Relaxed structures: I4/mmm Ba2PbO4(110) on I-42d CuInSe2(103)

3 cells of Ba2PbO4(110) on 2 of CuInSe2(103), with [3-31] along [3-1-1]; the film is strained by +4.2% and −4.2% in the plane and +0.1% along its normal. The learned potential PET-MAD placed the film on the substrate, for up to three pairs of terminations. DFT then relaxed up to 6 Å on each side of the interface, with the rest of the substrate held and the rest of the film rigid, and the same atoms of each slab alone.

The interface (36 Ba, 28 Cu, 28 In, 72 O, 18 Pb and 56 Se atoms), relaxed in r2SCAN+rVV10:
238
Lattice="2.893 10.4423 0 -11.5721 0 0 0 0 53.76" pbc="T T F"
Se -7.061 4.413 6.55
Se -1.275 4.413 6.55
Se -7.048 0.731 7.346
Se -1.262 0.731 7.346
Cu -8.579 5.796 7.415
Cu -2.793 5.796 7.415
Cu -8.25 2.751 7.761
Cu -2.464 2.751 7.761
In -5.336 9.316 8.49
In 0.45 9.316 8.49
Se -4.283 6.925 8.667
Se 1.503 6.925 8.667
In -5.892 4.821 8.788
In -0.106 4.821 8.788
Se -10.145 2.701 9.193
Se -4.359 2.701 9.193
Cu -6.027 0.83 9.499
Cu -0.241 0.83 9.499
Se -7.405 9.345 10.059
Se -1.619 9.345 10.059
Cu -8.576 7.281 10.55
Cu -2.79 7.281 10.55
Se -7.207 5.368 11.002
Se -1.421 5.368 11.002
In -8.709 3.25 11.287
In -2.923 3.25 11.287
Se -7.054 1.246 11.673
Se -1.268 1.246 11.673
In -5.786 9.687 12.108
In 0 9.687 12.108
Se -4.34 7.532 12.413
Se 1.446 7.532 12.413
Cu -5.786 5.668 12.913
Cu 0 5.668 12.913
Se -10.3 3.658 13.315
Se -4.514 3.658 13.315
Cu -5.786 1.649 13.717
Cu 0 1.649 13.717
Se -7.233 10.227 14.216
Se -1.447 10.227 14.216
In -8.679 8.072 14.521
In -2.893 8.072 14.521
Se -7.058 6.063 14.924
Se -1.272 6.063 14.924
In -8.679 4.053 15.326
In -2.893 4.053 15.326
Se -7.233 1.898 15.631
Se -1.446 1.898 15.631
Cu -8.679 0.034 16.13
Cu -2.893 0.034 16.13
Se -4.514 8.467 16.532
Se 1.272 8.467 16.532
Cu -5.786 6.458 16.934
Cu 0 6.458 16.934
Se -10.126 4.593 17.434
Se -4.34 4.593 17.434
In -5.786 2.439 17.739
In 0 2.439 17.739
Se -9.951 0.429 18.141
Se -4.165 0.429 18.141
In -8.679 8.862 18.543
In -2.893 8.862 18.543
Se -7.233 6.707 18.848
Se -1.447 6.707 18.848
Cu -8.679 4.843 19.348
Cu -2.893 4.843 19.348
Se -7.407 2.834 19.75
Se -1.621 2.834 19.75
Cu -8.679 0.824 20.152
Cu -2.893 0.824 20.152
Se -4.34 9.402 20.651
Se 1.446 9.402 20.651
In -5.786 7.248 20.956
In 0 7.248 20.956
Se -9.951 5.238 21.358
Se -4.165 5.238 21.358
In -5.786 3.229 21.76
In 0 3.229 21.76
Se -10.126 1.074 22.066
Se -4.34 1.074 22.066
Cu -8.679 9.652 22.565
Cu -2.893 9.652 22.565
Se -7.407 7.643 22.967
Se -1.621 7.643 22.967
Cu -2.869 5.621 23.377
Cu -8.776 5.712 23.441
Se -7.347 3.796 23.766
Se -1.39 3.774 23.881
In -2.852 1.616 24.15
In -8.723 1.604 24.265
Se -4.215 9.997 24.509
Se 1.626 10.024 24.569
In -5.828 7.991 25.005
In -0.074 8.026 25.087
Se -4.295 5.915 25.275
Se 1.448 5.928 25.426
Cu -5.859 4.13 25.595
Se -4.78 1.966 25.834
Cu 0.052 3.983 25.846
Se -10.13 2.098 26.419
Cu -2.846 10.256 26.476
Cu -11.548 0.074 26.58
Se -7.122 8.735 27.063
Se -1.48 8.424 27.203
In -8.68 6.716 27.535
Se -1.584 4.143 27.557
Se -6.907 4.751 27.65
In -3.048 6.316 27.609
In -3.266 2.099 27.9
In -8.055 2.538 28.217
Se -1.598 0.204 28.262
Se -7.136 0.14 28.356
O -9.574 6.947 29.357
O -3.796 6.435 29.458
O -4.439 2.341 29.572
O -6.915 9.217 29.705
O -7.919 2.743 30.297
Ba -0.122 8.193 30.632
Pb -6.07 1.124 30.703
Ba -5.246 4.59 30.677
Pb -1.393 4.668 30.76
Pb -8.264 8.147 30.819
Ba -4.826 8.313 30.873
Ba -10.097 0.981 30.991
Ba -9.345 4.878 31.08
Ba -2.51 1.402 31.221
O -7.01 6.375 31.202
O -1.827 9.993 31.227
O -0.109 3.006 31.34
O 1.907 9.807 31.261
O -7.598 0.389 32.145
O -2.937 4.113 32.234
O -0.521 5.973 32.273
O -9.504 7.278 32.345
O -5.435 2.324 32.361
O -7.137 9.015 32.538
O -2.64 1.352 33.837
O -9.435 4.699 33.818
O -9.983 1.276 33.941
Pb -3.984 3.076 33.852
Pb 0.838 6.522 33.877
Ba -7.052 6.665 33.934
O -4.434 8.231 33.853
Pb -5.8 9.936 33.861
Ba -2.169 10.139 33.918
Ba -7.585 2.747 33.98
Ba -0.213 3.18 33.99
Ba -2.742 6.287 34.038
Ba 2.111 9.703 33.959
O -5.257 4.778 34.099
O -0.394 8.289 34.145
O -7.513 0.362 35.413
O -5.103 2.103 35.417
O -2.692 3.843 35.413
O -0.281 5.584 35.417
O -9.442 7.324 35.413
O -7.031 9.064 35.417
Ba -9.969 1.049 36.942
Pb -6.311 1.232 36.94
Ba -2.651 1.415 36.941
O -7.667 2.945 36.939
O -0.131 3 36.936
Ba -5.147 4.53 36.942
Pb -1.489 4.713 36.94
Ba -9.401 4.896 36.941
O -2.846 6.426 36.939
O -6.881 6.48 36.936
Ba -0.326 8.011 36.942
Pb -8.239 8.193 36.94
Ba -4.579 8.377 36.941
O 1.976 9.907 36.939
O -2.06 9.961 36.936
O -7.514 0.362 38.466
O -5.103 2.103 38.462
O -2.692 3.843 38.466
O -0.281 5.583 38.462
O -9.442 7.324 38.466
O -7.031 9.064 38.462
O -10.078 1.205 39.989
O -2.542 1.259 39.985
Ba -7.558 2.789 39.991
Pb -3.9 2.972 39.989
Ba -0.24 3.156 39.99
O -9.292 4.74 39.985
O -5.256 4.686 39.989
Ba -2.736 6.27 39.991
Pb 0.922 6.453 39.989
Ba -6.99 6.637 39.99
O -4.47 8.221 39.985
O -0.435 8.166 39.989
Ba 2.085 9.751 39.991
Pb -5.829 9.934 39.989
Ba -2.168 10.117 39.99
O -7.513 0.362 41.511
O -5.103 2.103 41.516
O -2.692 3.843 41.511
O -0.281 5.584 41.516
O -9.442 7.324 41.511
O -7.031 9.064 41.516
Ba -9.998 1.005 43.026
Ba -2.693 1.422 43.006
Ba -5.176 4.485 43.026
Ba -9.443 4.903 43.006
Ba -0.354 7.966 43.026
Ba -4.622 8.383 43.006
Pb -6.326 1.239 43.082
O -7.63 2.999 43.063
O -0.146 3.002 43.121
Pb -1.505 4.72 43.082
O -6.896 6.482 43.121
O -2.809 6.48 43.063
Pb -8.255 8.201 43.082
O -2.075 9.963 43.121
O 2.013 9.961 43.063
O -7.756 0.26 44.325
O -2.934 3.741 44.325
O 1.887 7.222 44.325
O -5.276 2.053 44.797
O -0.455 5.533 44.797
O -7.205 9.014 44.797
O -2.761 1.196 46.038
Ba -7.599 2.839 46.01
Ba -0.202 3.144 46.007
O -9.511 4.677 46.038
Ba -2.777 6.32 46.01
Ba -6.953 6.625 46.007
O -4.689 8.158 46.038
Ba 2.045 9.801 46.01
Ba -2.131 10.105 46.007
O -10.135 1.091 46.128
O -5.314 4.571 46.128
O -0.492 8.052 46.128
Pb -3.789 3.067 46.166
Pb 1.033 6.548 46.166
Pb -5.718 10.029 46.166
O -7.11 0.649 47.187
O -2.288 4.129 47.187
O -9.039 7.61 47.187

The strained slab of I4/mmm Ba2PbO4(110) alone (36 Ba, 72 O and 18 Pb atoms), relaxed in r2SCAN+rVV10:
126
Lattice="2.893 10.4423 0 -11.5721 0 0 0 0 30.72" pbc="T T F"
O -4.72 2.37 6.648
O 0.102 5.85 6.648
O -6.648 9.331 6.647
Pb -6.195 1.32 7.688
O -7.731 2.816 7.746
Pb -1.373 4.8 7.688
O -2.908 6.297 7.748
Pb -8.124 8.281 7.688
O 1.913 9.777 7.746
Ba -9.998 1.087 7.839
Ba -2.618 1.397 7.828
O -0.335 2.934 7.84
Ba -5.176 4.568 7.839
Ba -9.368 4.878 7.828
O -7.085 6.415 7.841
Ba -0.355 8.049 7.839
Ba -4.546 8.359 7.828
O -2.263 9.896 7.841
O -7.663 0.298 9.061
O -2.841 3.778 9.061
O 1.981 7.259 9.061
O -5.338 2.021 9.504
O -0.515 5.5 9.504
O -7.267 8.983 9.504
O -2.567 1.25 10.727
O -9.316 4.732 10.728
O -4.496 8.212 10.727
O -10.03 1.262 10.785
Ba -7.585 2.739 10.81
Pb -3.914 2.974 10.757
Ba -0.296 3.159 10.819
O -5.208 4.743 10.784
Ba -2.763 6.22 10.809
Pb 0.908 6.454 10.757
Ba -7.046 6.641 10.819
O -0.387 8.223 10.784
Ba 2.058 9.7 10.81
Pb -5.843 9.936 10.757
Ba -2.224 10.122 10.819
O -7.511 0.358 12.31
O -5.101 2.098 12.313
O -2.689 3.839 12.31
O -0.279 5.579 12.313
O -9.44 7.319 12.31
O -7.029 9.06 12.313
Ba -9.967 1.045 13.839
Pb -6.309 1.228 13.836
Ba -2.648 1.411 13.838
O -7.665 2.941 13.836
O -0.129 2.995 13.833
Ba -5.145 4.526 13.839
Pb -1.487 4.708 13.836
Ba -9.399 4.892 13.838
O -2.844 6.422 13.836
O -6.879 6.476 13.833
Ba -0.324 8.006 13.839
Pb -8.237 8.189 13.836
Ba -4.577 8.373 13.838
O 1.978 9.903 13.836
O -2.057 9.957 13.833
O -7.512 0.358 15.363
O -5.1 2.098 15.359
O -2.69 3.839 15.363
O -0.279 5.579 15.359
O -9.44 7.32 15.363
O -7.029 9.06 15.359
O -10.076 1.201 16.886
O -2.54 1.255 16.882
Ba -7.556 2.785 16.888
Pb -3.898 2.968 16.886
Ba -0.238 3.152 16.887
O -9.29 4.736 16.882
O -5.254 4.681 16.886
Ba -2.734 6.266 16.888
Pb 0.924 6.449 16.886
Ba -6.988 6.632 16.887
O -4.468 8.216 16.882
O -0.433 8.162 16.886
Ba 2.087 9.747 16.888
Pb -5.827 9.93 16.886
Ba -2.166 10.113 16.887
O -7.511 0.358 18.408
O -5.101 2.098 18.412
O -2.689 3.839 18.408
O -0.279 5.579 18.412
O -9.44 7.319 18.408
O -7.029 9.06 18.412
Ba -9.995 1 19.923
Ba -2.691 1.418 19.903
Ba -5.174 4.481 19.923
Ba -9.441 4.898 19.903
Ba -0.352 7.962 19.923
Ba -4.62 8.379 19.903
Pb -6.324 1.235 19.979
O -7.628 2.995 19.96
O -0.144 2.997 20.018
Pb -1.502 4.716 19.979
O -6.894 6.478 20.018
O -2.807 6.476 19.96
Pb -8.253 8.196 19.979
O -2.072 9.959 20.018
O 2.015 9.956 19.96
O -7.754 0.256 21.222
O -2.932 3.737 21.222
O 1.889 7.217 21.222
O -5.274 2.048 21.694
O -0.452 5.529 21.694
O -7.203 9.01 21.694
O -2.759 1.192 22.934
Ba -7.597 2.835 22.907
Ba -0.2 3.139 22.904
O -9.509 4.673 22.934
Ba -2.775 6.316 22.907
Ba -6.951 6.62 22.904
O -4.687 8.154 22.934
Ba 2.047 9.796 22.907
Ba -2.129 10.101 22.904
O -10.133 1.086 23.025
O -5.311 4.567 23.025
O -0.49 8.048 23.025
Pb -3.787 3.063 23.063
Pb 1.035 6.544 23.063
Pb -5.716 10.024 23.063
O -7.108 0.644 24.083
O -2.286 4.125 24.083
O -9.037 7.606 24.083

The interface (36 Ba, 28 Cu, 28 In, 72 O, 18 Pb and 56 Se atoms), relaxed in r2SCAN+rVV10:
238
Lattice="2.893 10.4423 0 -11.5721 0 0 0 0 56" pbc="T T F"
Se -4.136 6.345 7.593
Se 1.65 6.345 7.593
Se -9.964 2.144 8.416
Se -4.178 2.144 8.416
In -5.3 4.49 8.651
In 0.486 4.49 8.651
Se -7.276 8.426 9.319
Se -1.49 8.426 9.319
In -11.188 0.287 9.645
In -5.402 0.287 9.645
Cu -8.875 6.506 9.691
Cu -3.089 6.506 9.691
Se -7.391 4.542 10.209
Se -1.605 4.542 10.209
Cu -8.807 2.543 10.491
Cu -3.021 2.543 10.491
Se -7.388 0.664 11.2
Se -1.602 0.664 11.2
In -5.801 8.8 11.409
In -0.015 8.8 11.409
Se -4.149 6.852 11.855
Se 1.637 6.852 11.855
In -5.823 4.88 12.262
In -0.037 4.88 12.262
Se -10.126 2.746 12.536
Se -4.34 2.746 12.536
Cu -5.789 0.86 13.012
Cu -0.003 0.86 13.012
Se -7.407 9.291 13.455
Se -1.621 9.291 13.455
Cu -8.679 7.282 13.857
Cu -2.893 7.282 13.857
Se -7.233 5.418 14.357
Se -1.446 5.418 14.357
In -8.679 3.263 14.662
In -2.893 3.263 14.662
Se -7.058 1.254 15.064
Se -1.272 1.254 15.064
In -5.786 9.687 15.466
In 0 9.687 15.466
Se -4.34 7.532 15.771
Se 1.446 7.532 15.771
Cu -5.786 5.668 16.27
Cu 0 5.668 16.27
Se -10.3 3.658 16.672
Se -4.514 3.658 16.672
Cu -5.786 1.649 17.075
Cu 0 1.649 17.075
Se -7.233 10.227 17.574
Se -1.447 10.227 17.574
In -8.679 8.072 17.879
In -2.893 8.072 17.879
Se -7.058 6.063 18.281
Se -1.272 6.063 18.281
In -8.679 4.053 18.683
In -2.893 4.053 18.683
Se -7.233 1.898 18.988
Se -1.446 1.898 18.988
Cu -8.679 0.034 19.488
Cu -2.893 0.034 19.488
Se -4.514 8.467 19.89
Se 1.272 8.467 19.89
Cu -5.786 6.458 20.292
Cu 0 6.458 20.292
Se -10.126 4.593 20.791
Se -4.34 4.593 20.791
In -5.786 2.439 21.096
In 0 2.439 21.096
Se -9.951 0.429 21.499
Se -4.165 0.429 21.499
In -8.679 8.862 21.901
In -2.893 8.862 21.901
Se -7.233 6.707 22.206
Se -1.447 6.707 22.206
Cu -8.679 4.843 22.705
Cu -2.893 4.843 22.705
Se -7.407 2.834 23.107
Se -1.621 2.834 23.107
Cu -8.679 0.824 23.509
Cu -2.893 0.824 23.509
Se -4.34 9.402 24.009
Se 1.446 9.402 24.009
In -5.786 7.248 24.314
In 0 7.248 24.314
Se -4.138 5.268 24.732
Se -9.935 5.263 24.783
In -5.774 3.256 25.127
In -0.017 3.26 25.116
Se -10.201 1.082 25.345
Se -4.272 1.102 25.44
Cu -2.674 9.573 25.767
Cu -8.743 9.67 26.025
Se -7.461 7.625 26.334
Se -1.528 7.574 26.406
Cu -3.044 5.632 26.852
Cu -8.926 5.76 26.986
Se -1.469 3.812 27.188
Se -7.282 3.894 27.172
In -8.72 1.667 27.422
In -2.749 1.57 27.545
Se -4.314 9.988 27.49
In 0.711 7.731 27.769
Se 1.803 10.062 28.239
In -5.808 7.987 28.329
Cu -5.339 4.274 28.468
Se -4.099 6.184 28.915
Cu -6.173 0.555 29.193
Cu -0.161 3.88 29.181
Se 1.508 5.772 29.2
Se -4.495 2.224 29.352
Se -10.148 2.084 29.451
O -7.003 8.597 29.89
Cu -7.995 10.343 29.933
O -1.384 3.906 30.76
O -6.426 0.252 31.032
Ba -3.678 4.757 31.941
Pb -4.895 1.404 32.048
Pb -0.039 4.931 32.035
Pb -6.676 8.386 31.997
O -8.076 10.094 31.97
Ba -1.127 1.688 32.109
Ba 1.105 8.329 32.086
Ba -8.48 1.389 32.19
Ba -7.838 5.055 32.165
O -1.152 6.757 32.193
Ba -2.971 8.533 32.211
O -6.178 3.199 32.35
O -5.445 6.672 32.273
O -0.561 10.188 32.288
O -10.217 3.322 32.417
O -3.462 2.462 33.323
O 1.349 5.962 33.337
O -5.471 9.411 33.397
O -7.975 7.627 33.483
O -1.128 4.228 33.726
O -5.82 0.66 33.823
O -1.087 1.465 35.039
O -7.834 4.976 35.016
Pb -9.159 6.699 35.045
O -8.608 1.427 35.097
Ba -6.022 3.032 35.116
Pb -2.424 3.229 35.055
Ba -10.348 3.422 35.111
O -3.782 4.935 35.138
Ba -1.228 6.504 35.128
Ba -5.486 6.878 35.097
O -3.078 8.375 35.066
O 1.104 8.431 35.073
Ba -7.979 9.978 35.095
Pb -4.332 10.175 35.081
Ba -0.645 10.396 35.103
O -6.026 0.593 36.599
O -3.616 2.333 36.595
O -1.205 4.073 36.599
O 1.206 5.814 36.595
O -7.955 7.554 36.599
O -5.545 9.295 36.595
Ba -8.479 1.28 38.123
Pb -4.818 1.463 38.121
Ba -1.16 1.646 38.124
O -10.212 3.231 38.121
O -6.176 3.176 38.118
Ba -3.657 4.76 38.123
Pb 0.003 4.944 38.121
Ba -7.91 5.127 38.124
O -5.39 6.711 38.121
O -1.355 6.657 38.118
Ba 1.165 8.241 38.123
Pb -6.747 8.425 38.121
Ba -3.089 8.608 38.124
O -8.105 10.138 38.118
O -0.569 10.192 38.121
O -6.027 0.593 39.644
O -3.615 2.333 39.648
O -1.205 4.073 39.644
O 1.206 5.814 39.648
O -7.955 7.554 39.644
O -5.544 9.294 39.648
O -8.587 1.436 41.167
O -1.051 1.49 41.171
Ba -6.068 3.02 41.172
Pb -2.408 3.204 41.171
Ba -10.321 3.386 41.173
O -3.766 4.917 41.167
O -7.801 4.971 41.171
Ba -1.246 6.501 41.172
Pb -9.158 6.685 41.171
Ba -5.5 6.867 41.173
O 1.056 8.398 41.167
O -2.98 8.452 41.171
Ba -7.996 9.982 41.172
Pb -4.336 10.165 41.171
Ba -0.678 10.348 41.173
O -6.026 0.593 42.697
O -3.616 2.333 42.693
O -1.205 4.073 42.697
O 1.206 5.814 42.693
O -7.955 7.554 42.697
O -5.545 9.295 42.693
Ba -8.436 1.273 44.188
Ba -1.132 1.691 44.208
O -10.249 3.177 44.245
Ba -3.614 4.754 44.188
Ba -7.882 5.171 44.208
O -5.428 6.658 44.245
Ba 1.207 8.235 44.188
Ba -3.06 8.652 44.208
O -0.606 10.139 44.245
Pb -4.803 1.456 44.264
O -6.162 3.175 44.303
Pb 0.019 4.937 44.264
O -1.34 6.655 44.303
Pb -6.731 8.418 44.264
O -8.09 10.136 44.303
O -3.373 2.435 45.507
O 1.448 5.916 45.507
O -5.302 9.397 45.507
O -5.853 0.643 45.979
O -1.031 4.123 45.979
O -7.782 7.604 45.979
O -8.368 1.499 47.219
Ba -6.105 3.032 47.189
Ba -10.281 3.337 47.192
O -3.547 4.98 47.219
Ba -1.283 6.513 47.189
Ba -5.459 6.818 47.192
O 1.275 8.46 47.219
Ba -8.034 9.994 47.189
Ba -0.637 10.299 47.192
O -0.994 1.605 47.31
Pb -2.518 3.109 47.348
O -7.744 5.085 47.31
Pb -9.269 6.59 47.348
O -2.923 8.566 47.31
Pb -4.447 10.07 47.348
O -4.019 2.047 48.368
O 0.803 5.527 48.368
O -5.948 9.008 48.368
